Relaxed structures from a DFT study of B on C's site at the Frank partial of interstitial type in C (Fd-3m)

They can include metastable forms and reference structures, such as a clean host or a free molecule. Learned potentials proposed many of the starting structures, and made any amorphous part.

The defect in the dipole's cell (BC623, charge -1), relaxed in r2SCAN:
624
Lattice="13.1884 -13.3421 0.0001 13.2961 13.3421 0.0001 0 0 10.0687" pbc="T T T"
C 16.675 -8.151 0.004
C 16.703 -6.623 0.03
C 12.284 -6.461 0.007
C 9.33 -6.071 0.001
C 13.761 -5.959 0.022
C 9.312 -4.506 0.026
C 13.771 -4.419 0.05
C 10.791 -3.916 0.046
C 15.317 3.923 0.046
C 12.335 4.426 0.05
C 16.797 4.511 0.027
C 12.345 5.967 0.022
C 16.778 6.078 0.001
C 13.823 6.469 0.007
C 9.404 6.631 0.03
C 9.431 8.159 0.005
C 18.185 -6.25 0.053
C 18.209 -4.686 0.07
C 19.684 -4.318 0.073
C 15.264 -3.951 0.067
C 19.737 -2.739 0.092
C 15.286 -2.388 0.098
C 10.782 -2.346 0.079
C 7.78 -1.946 0.082
C 16.782 -1.92 0.128
C 12.289 -1.816 0.088
C 12.302 -0.249 0.114
C 13.807 0.258 0.115
C 13.82 1.825 0.088
C 9.318 1.925 0.128
B 18.335 1.93 0.085
C 10.819 2.391 0.098
C 15.328 2.354 0.079
C 6.369 2.745 0.092
C 10.84 3.957 0.067
C 6.423 4.326 0.072
C 7.897 4.693 0.07
C 7.922 6.257 0.052
C 16.784 -0.314 0.196
C 9.326 0.307 0.192
C 7.851 -0.162 0.296
C 18.258 0.152 0.305
C 5.332 -0.903 1.007
C 20.772 0.915 1.006
C 23.572 -1.25 1.143
C 3.877 -0.723 1.072
C 22.238 -0.704 1.094
C 3.868 0.713 1.094
C 22.227 0.732 1.073
C 2.533 1.26 1.143
C 12.997 -12.576 1.157
C 15.85 -10.583 1.205
C 11.588 -10.528 1.189
C 13.009 -10.007 1.204
C 8.637 -8.697 1.218
C 13.015 -8.492 1.233
C 10.092 -8.067 1.231
C 14.476 -8.011 1.248
C 7.135 -6.306 1.24
C 7.115 -4.751 1.244
C 4.12 -3.137 1.189
C 21.949 -3.107 1.224
C 23.445 -2.75 1.205
C 5.549 -2.391 1.182
C 24.912 1.278 1.151
C 20.567 2.408 1.177
C 4.157 3.116 1.224
C 21.992 3.146 1.194
C 18.993 4.756 1.242
C 18.973 6.312 1.24
C 11.631 8.019 1.248
C 16.015 8.076 1.23
C 13.091 8.501 1.233
C 17.472 8.707 1.217
C 13.097 10.016 1.204
C 14.519 10.537 1.189
C 14.49 12.073 1.151
C 13.109 12.585 1.157
C 17.395 -8.724 1.261
C 18.911 -6.849 1.312
C 10.073 -6.537 1.255
C 14.493 -6.489 1.276
C 15.977 -6.056 1.293
C 11.543 -5.963 1.271
C 20.41 -4.932 1.31
C 15.999 -4.506 1.32
C 11.537 -4.417 1.299
C 17.488 -4.089 1.339
C 8.566 -4.037 1.289
C 13.029 -3.895 1.314
C 8.534 -2.419 1.331
C 13.036 -2.339 1.342
C 10.034 -1.832 1.348
C 13.07 2.347 1.342
C 13.077 3.902 1.314
C 17.536 4.04 1.296
C 8.618 4.096 1.338
C 14.57 4.424 1.298
C 10.107 4.513 1.32
C 5.697 4.939 1.31
C 14.564 5.972 1.271
C 10.129 6.063 1.293
C 11.614 6.497 1.276
C 16.035 6.546 1.255
C 7.195 6.856 1.312
C 8.712 8.733 1.261
C 17.523 -2.497 1.377
C 19.021 -2.091 1.428
C 14.544 -1.842 1.358
C 14.551 -0.268 1.383
C 10.06 -0.233 1.413
C 16.048 0.24 1.413
C 11.557 0.276 1.382
C 11.562 1.849 1.358
C 16.071 1.844 1.359
C 7.085 2.097 1.422
C 17.551 2.433 1.362
C 8.582 2.502 1.376
C 18.981 -0.444 1.66
C 7.121 0.436 1.666
C 5.733 -0.067 2.156
C 20.37 0.075 2.153
C 21.468 -1.038 2.342
C 4.637 1.048 2.342
C 13.673 -12.064 2.419
C 3.355 -2.73 2.434
C 3.25 -1.243 2.362
C 1.861 -0.753 2.396
C 24.251 -0.747 2.404
C 1.855 0.756 2.404
C 24.245 0.762 2.397
C 22.856 1.252 2.362
C 22.756 2.74 2.436
C 12.433 12.073 2.419
C 13.713 -10.526 2.457
C 10.869 -10.033 2.455
C 15.156 -10.045 2.469
C 10.839 -8.528 2.483
C 15.193 -8.546 2.501
C 16.676 -8.151 2.522
C 12.287 -7.986 2.497
C 7.868 -6.742 2.499
C 16.703 -6.624 2.547
C 12.285 -6.461 2.524
C 9.329 -6.072 2.518
C 13.761 -5.959 2.54
C 9.312 -4.507 2.544
C 6.379 -4.32 2.49
C 6.321 -2.763 2.477
C 21.242 -2.512 2.477
C 4.864 2.52 2.477
C 19.785 2.774 2.474
C 19.727 4.329 2.489
C 16.794 4.521 2.545
C 21.188 5.064 2.484
C 12.345 5.967 2.54
C 16.776 6.083 2.52
C 13.822 6.469 2.524
C 9.404 6.631 2.547
C 18.239 6.751 2.499
C 13.82 7.995 2.497
C 9.431 8.159 2.522
C 18.216 8.287 2.484
C 15.269 8.538 2.483
C 10.913 8.554 2.501
C 15.24 10.042 2.454
C 10.95 10.054 2.469
C 12.393 10.535 2.457
C 18.185 -6.25 2.57
C 18.209 -4.687 2.587
C 13.771 -4.418 2.567
C 19.685 -4.319 2.591
C 10.79 -3.916 2.563
C 15.266 -3.949 2.584
C 19.737 -2.741 2.61
C 15.287 -2.384 2.615
C 10.781 -2.346 2.596
C 7.78 -1.946 2.599
C 16.787 -1.918 2.645
C 12.289 -1.817 2.605
C 12.301 -0.25 2.632
C 13.805 0.257 2.632
C 13.814 1.825 2.608
C 9.318 1.925 2.645
C 18.315 1.963 2.607
C 10.819 2.391 2.615
C 15.317 2.352 2.599
C 6.369 2.745 2.609
C 15.314 3.925 2.564
C 10.84 3.957 2.584
C 6.423 4.326 2.589
C 12.335 4.426 2.567
C 7.897 4.693 2.587
C 7.922 6.257 2.57
C 16.78 -0.301 2.71
C 9.326 0.307 2.709
C 7.851 -0.162 2.813
C 18.256 0.164 2.811
C 5.331 -0.902 3.524
C 20.772 0.911 3.522
C 3.877 -0.722 3.589
C 22.238 -0.704 3.611
C 3.868 0.714 3.611
C 22.228 0.732 3.589
C 12.997 -12.576 3.674
C 15.85 -10.583 3.722
C 11.589 -10.528 3.707
C 13.01 -10.007 3.721
C 8.635 -8.698 3.734
C 13.016 -8.492 3.75
C 10.092 -8.068 3.747
C 4.12 -3.136 3.707
C 21.949 -3.107 3.741
C 23.445 -2.75 3.722
C 5.549 -2.39 3.699
C 23.572 -1.25 3.661
C 2.533 1.26 3.66
C 24.912 1.278 3.668
C 20.556 2.4 3.697
C 4.157 3.116 3.741
C 21.987 3.146 3.706
C 16.014 8.078 3.748
C 13.091 8.501 3.75
C 17.472 8.708 3.735
C 13.097 10.016 3.721
C 14.519 10.538 3.706
C 14.49 12.073 3.668
C 13.109 12.585 3.674
C 17.395 -8.725 3.778
C 14.476 -8.011 3.765
C 18.911 -6.849 3.829
C 10.073 -6.537 3.772
C 14.493 -6.489 3.793
C 7.134 -6.306 3.757
C 15.978 -6.055 3.811
C 11.543 -5.964 3.788
C 20.41 -4.932 3.827
C 7.115 -4.75 3.761
C 16 -4.505 3.837
C 11.537 -4.417 3.816
C 8.565 -4.037 3.806
C 13.029 -3.894 3.831
C 8.534 -2.419 3.848
C 13.076 3.903 3.831
C 17.54 4.048 3.807
C 14.569 4.425 3.816
C 10.106 4.513 3.837
C 18.992 4.76 3.76
C 5.697 4.938 3.827
C 14.563 5.973 3.789
C 10.129 6.063 3.81
C 18.972 6.315 3.757
C 11.613 6.497 3.793
C 16.034 6.548 3.773
C 7.195 6.856 3.829
C 11.63 8.019 3.765
C 8.712 8.733 3.778
C 17.488 -4.088 3.856
C 17.524 -2.495 3.894
C 13.036 -2.339 3.859
C 19.021 -2.091 3.94
C 10.033 -1.832 3.865
C 14.544 -1.841 3.875
C 14.549 -0.268 3.9
C 10.06 -0.233 3.93
C 16.046 0.241 3.93
C 11.556 0.276 3.9
C 11.56 1.85 3.876
C 16.07 1.84 3.867
C 7.085 2.097 3.939
C 13.067 2.347 3.859
C 17.575 2.426 3.855
C 8.582 2.502 3.893
C 8.618 4.096 3.855
C 18.983 -0.428 4.181
C 7.121 0.436 4.183
C 5.733 -0.067 4.673
C 20.372 0.077 4.673
C 13.673 -12.064 4.936
C 3.25 -1.243 4.879
C 21.468 -1.038 4.86
C 1.861 -0.753 4.914
C 24.251 -0.747 4.921
C 1.855 0.756 4.921
C 24.245 0.762 4.914
C 4.637 1.048 4.86
C 22.855 1.252 4.879
C 12.433 12.073 4.936
C 13.714 -10.525 4.974
C 10.867 -10.033 4.97
C 15.157 -10.045 4.986
C 10.838 -8.529 5
C 15.194 -8.545 5.018
C 16.676 -8.151 5.039
C 12.287 -7.986 5.014
C 7.867 -6.742 5.016
C 12.285 -6.461 5.041
C 9.329 -6.072 5.035
C 6.379 -4.32 5.007
C 6.321 -2.763 4.995
C 3.355 -2.73 4.952
C 21.242 -2.511 4.994
C 4.864 2.52 4.994
C 22.752 2.74 4.951
C 19.786 2.772 4.994
C 19.727 4.33 5.007
C 21.188 5.063 5.001
C 16.777 6.083 5.035
C 13.822 6.47 5.041
C 18.239 6.751 5.016
C 13.819 7.996 5.014
C 9.431 8.159 5.039
C 18.215 8.288 5.001
C 15.268 8.539 5
C 10.913 8.554 5.018
C 15.24 10.043 4.971
C 10.95 10.054 4.987
C 12.393 10.535 4.974
C 16.703 -6.623 5.065
C 18.185 -6.25 5.087
C 13.761 -5.958 5.057
C 18.209 -4.686 5.104
C 9.312 -4.507 5.061
C 13.771 -4.418 5.084
C 19.684 -4.318 5.107
C 10.79 -3.916 5.08
C 15.266 -3.949 5.102
C 19.736 -2.738 5.127
C 15.287 -2.384 5.133
C 10.781 -2.346 5.113
C 7.78 -1.946 5.117
C 12.289 -1.817 5.122
C 12.3 -0.249 5.149
C 13.805 0.257 5.149
C 13.815 1.825 5.122
C 18.324 1.957 5.117
C 10.817 2.391 5.132
C 15.324 2.353 5.114
C 6.369 2.745 5.126
C 15.315 3.925 5.08
C 10.839 3.957 5.101
C 6.423 4.326 5.107
C 12.334 4.426 5.084
C 16.795 4.517 5.061
C 7.897 4.693 5.104
C 12.345 5.967 5.057
C 7.922 6.257 5.087
C 9.404 6.631 5.065
C 16.789 -1.917 5.163
C 16.779 -0.299 5.227
C 9.326 0.307 5.227
C 9.317 1.925 5.162
C 7.851 -0.162 5.33
C 18.255 0.169 5.33
C 5.331 -0.902 6.042
C 20.773 0.912 6.042
C 3.877 -0.722 6.107
C 22.237 -0.704 6.129
C 3.868 0.714 6.129
C 22.228 0.732 6.107
C 12.997 -12.576 6.191
C 15.85 -10.583 6.239
C 11.589 -10.528 6.223
C 13.01 -10.007 6.237
C 4.12 -3.136 6.224
C 23.445 -2.75 6.239
C 5.549 -2.39 6.216
C 23.572 -1.25 6.178
C 2.533 1.26 6.178
C 24.912 1.278 6.185
C 20.557 2.401 6.217
C 21.988 3.146 6.223
C 13.097 10.016 6.238
C 14.519 10.538 6.224
C 14.49 12.073 6.185
C 13.109 12.585 6.191
C 8.636 -8.698 6.252
C 17.395 -8.725 6.295
C 13.016 -8.492 6.267
C 10.092 -8.068 6.264
C 14.476 -8.011 6.282
C 18.911 -6.849 6.346
C 10.073 -6.537 6.289
C 14.493 -6.489 6.31
C 7.134 -6.306 6.275
C 15.978 -6.055 6.328
C 11.543 -5.963 6.305
C 20.409 -4.932 6.344
C 7.115 -4.75 6.278
C 11.537 -4.417 6.333
C 8.565 -4.037 6.323
C 13.029 -3.894 6.348
C 21.949 -3.107 6.259
C 4.157 3.116 6.258
C 13.076 3.903 6.347
C 17.54 4.048 6.322
C 14.569 4.425 6.333
C 18.992 4.76 6.278
C 5.697 4.938 6.344
C 14.563 5.973 6.305
C 10.129 6.063 6.328
C 18.972 6.315 6.275
C 11.613 6.497 6.31
C 16.034 6.548 6.289
C 7.195 6.856 6.346
C 11.63 8.019 6.282
C 16.014 8.078 6.264
C 13.091 8.501 6.267
C 8.712 8.733 6.295
C 17.472 8.708 6.252
C 16 -4.505 6.354
C 17.488 -4.088 6.372
C 17.524 -2.495 6.411
C 8.534 -2.419 6.365
C 13.036 -2.339 6.376
C 10.033 -1.832 6.382
C 14.544 -1.841 6.393
C 14.549 -0.268 6.417
C 10.06 -0.233 6.447
C 16.046 0.241 6.448
C 11.556 0.276 6.417
C 11.56 1.85 6.392
C 16.07 1.84 6.381
C 13.067 2.347 6.375
C 17.575 2.427 6.359
C 8.582 2.502 6.41
C 8.618 4.096 6.372
C 10.106 4.513 6.354
C 19.022 -2.09 6.457
C 7.085 2.097 6.457
C 18.984 -0.427 6.701
C 7.121 0.436 6.7
C 5.733 -0.067 7.191
C 20.372 0.079 7.192
C 3.25 -1.243 7.396
C 21.468 -1.038 7.378
C 1.861 -0.753 7.431
C 24.251 -0.747 7.439
C 1.855 0.756 7.438
C 24.245 0.762 7.431
C 4.637 1.048 7.377
C 22.856 1.253 7.397
C 13.672 -12.064 7.453
C 13.714 -10.526 7.491
C 10.869 -10.033 7.486
C 15.156 -10.045 7.504
C 10.839 -8.528 7.517
C 15.194 -8.546 7.535
C 12.287 -7.986 7.531
C 7.868 -6.741 7.533
C 6.379 -4.32 7.524
C 6.321 -2.763 7.512
C 3.355 -2.73 7.469
C 21.242 -2.511 7.511
C 4.864 2.52 7.511
C 22.756 2.741 7.467
C 19.787 2.774 7.513
C 19.728 4.33 7.525
C 21.188 5.064 7.518
C 18.239 6.751 7.533
C 13.82 7.995 7.532
C 18.215 8.287 7.518
C 15.269 8.538 7.517
C 10.913 8.554 7.535
C 15.24 10.042 7.488
C 10.95 10.054 7.504
C 12.393 10.535 7.491
C 12.433 12.073 7.453
C 16.676 -8.151 7.556
C 16.703 -6.623 7.582
C 12.285 -6.46 7.558
C 18.185 -6.25 7.604
C 9.329 -6.072 7.552
C 13.761 -5.958 7.574
C 18.209 -4.686 7.621
C 9.312 -4.507 7.578
C 13.771 -4.418 7.601
C 19.684 -4.319 7.623
C 10.791 -3.916 7.597
C 15.266 -3.949 7.619
C 19.736 -2.74 7.644
C 15.288 -2.384 7.65
C 10.781 -2.346 7.631
C 7.78 -1.946 7.634
C 12.289 -1.816 7.639
C 13.814 1.825 7.636
C 18.316 1.965 7.626
C 10.819 2.391 7.65
C 15.317 2.352 7.629
C 6.369 2.745 7.643
C 15.314 3.925 7.596
C 10.84 3.957 7.619
C 6.423 4.326 7.624
C 12.335 4.426 7.601
C 16.794 4.521 7.577
C 7.897 4.693 7.621
C 12.345 5.967 7.574
C 16.776 6.083 7.55
C 7.922 6.257 7.604
C 13.822 6.469 7.559
C 9.404 6.631 7.582
C 9.431 8.159 7.556
C 16.789 -1.917 7.68
C 16.78 -0.3 7.745
C 12.301 -0.25 7.666
C 9.326 0.307 7.744
C 13.805 0.257 7.666
C 9.318 1.925 7.679
C 7.851 -0.162 7.847
C 18.254 0.168 7.85
C 5.331 -0.903 8.559
C 3.877 -0.723 8.624
C 22.238 -0.704 8.646
C 3.868 0.713 8.646
C 22.228 0.732 8.624
C 20.774 0.916 8.561
C 12.997 -12.576 8.708
C 11.588 -10.528 8.74
C 4.12 -3.137 8.741
C 5.549 -2.391 8.733
C 23.572 -1.25 8.695
C 2.533 1.26 8.695
C 24.912 1.278 8.702
C 20.571 2.412 8.734
C 21.993 3.146 8.734
C 14.519 10.537 8.741
C 14.49 12.073 8.702
C 13.109 12.585 8.708
C 15.85 -10.583 8.756
C 13.009 -10.007 8.755
C 8.638 -8.697 8.768
C 17.395 -8.724 8.812
C 13.015 -8.492 8.784
C 10.093 -8.067 8.781
C 14.476 -8.011 8.799
C 10.073 -6.536 8.806
C 14.493 -6.489 8.827
C 7.135 -6.305 8.792
C 15.977 -6.056 8.845
C 11.543 -5.963 8.822
C 7.115 -4.751 8.795
C 11.537 -4.417 8.85
C 8.566 -4.037 8.84
C 21.949 -3.107 8.776
C 23.445 -2.75 8.756
C 4.157 3.116 8.776
C 17.535 4.04 8.832
C 18.993 4.758 8.796
C 14.564 5.972 8.822
C 10.129 6.063 8.845
C 18.972 6.313 8.791
C 11.614 6.497 8.827
C 16.035 6.546 8.807
C 11.631 8.019 8.799
C 16.015 8.076 8.782
C 13.091 8.501 8.784
C 8.712 8.733 8.812
C 17.472 8.707 8.769
C 13.097 10.016 8.755
C 18.911 -6.849 8.864
C 20.409 -4.931 8.861
C 15.999 -4.506 8.871
C 17.488 -4.088 8.889
C 13.029 -3.895 8.865
C 17.524 -2.497 8.928
C 8.534 -2.419 8.882
C 13.036 -2.339 8.893
C 10.034 -1.831 8.899
C 14.544 -1.842 8.91
C 14.552 -0.268 8.934
C 11.557 0.276 8.934
C 11.562 1.85 8.91
C 16.071 1.845 8.889
C 13.07 2.347 8.893
C 17.554 2.437 8.854
C 8.582 2.502 8.928
C 13.077 3.902 8.865
C 8.618 4.096 8.889
C 14.57 4.424 8.85
C 10.107 4.513 8.871
C 5.697 4.939 8.861
C 7.195 6.856 8.863
C 19.025 -2.093 8.97
C 10.06 -0.233 8.964
C 16.049 0.241 8.966
C 7.085 2.097 8.974
C 18.984 -0.435 9.222
C 7.121 0.436 9.217
C 5.733 -0.067 9.708
C 20.369 0.077 9.708
C 3.25 -1.243 9.914
C 21.468 -1.037 9.894
C 1.861 -0.753 9.948
C 24.245 0.762 9.948
C 4.637 1.048 9.894
C 22.856 1.253 9.914
C 13.672 -12.064 9.971
C 13.713 -10.526 10.008
C 10.867 -10.033 10.005
C 15.156 -10.045 10.021
C 10.838 -8.529 10.034
C 12.287 -7.986 10.048
C 6.379 -4.321 10.042
C 6.321 -2.763 10.029
C 3.356 -2.73 9.986
C 21.242 -2.511 10.028
C 24.251 -0.747 9.956
C 1.855 0.756 9.956
C 4.864 2.52 10.028
C 22.754 2.74 9.986
C 19.811 2.791 10.021
C 19.741 4.331 10.039
C 21.189 5.068 10.035
C 13.82 7.995 10.049
C 18.216 8.286 10.036
C 15.269 8.538 10.034
C 15.241 10.042 10.005
C 10.95 10.054 10.021
C 12.393 10.534 10.008
C 12.433 12.073 9.971
C 15.193 -8.546 10.053
C 7.871 -6.74 10.05
C 18.24 6.749 10.05
C 10.913 8.554 10.053
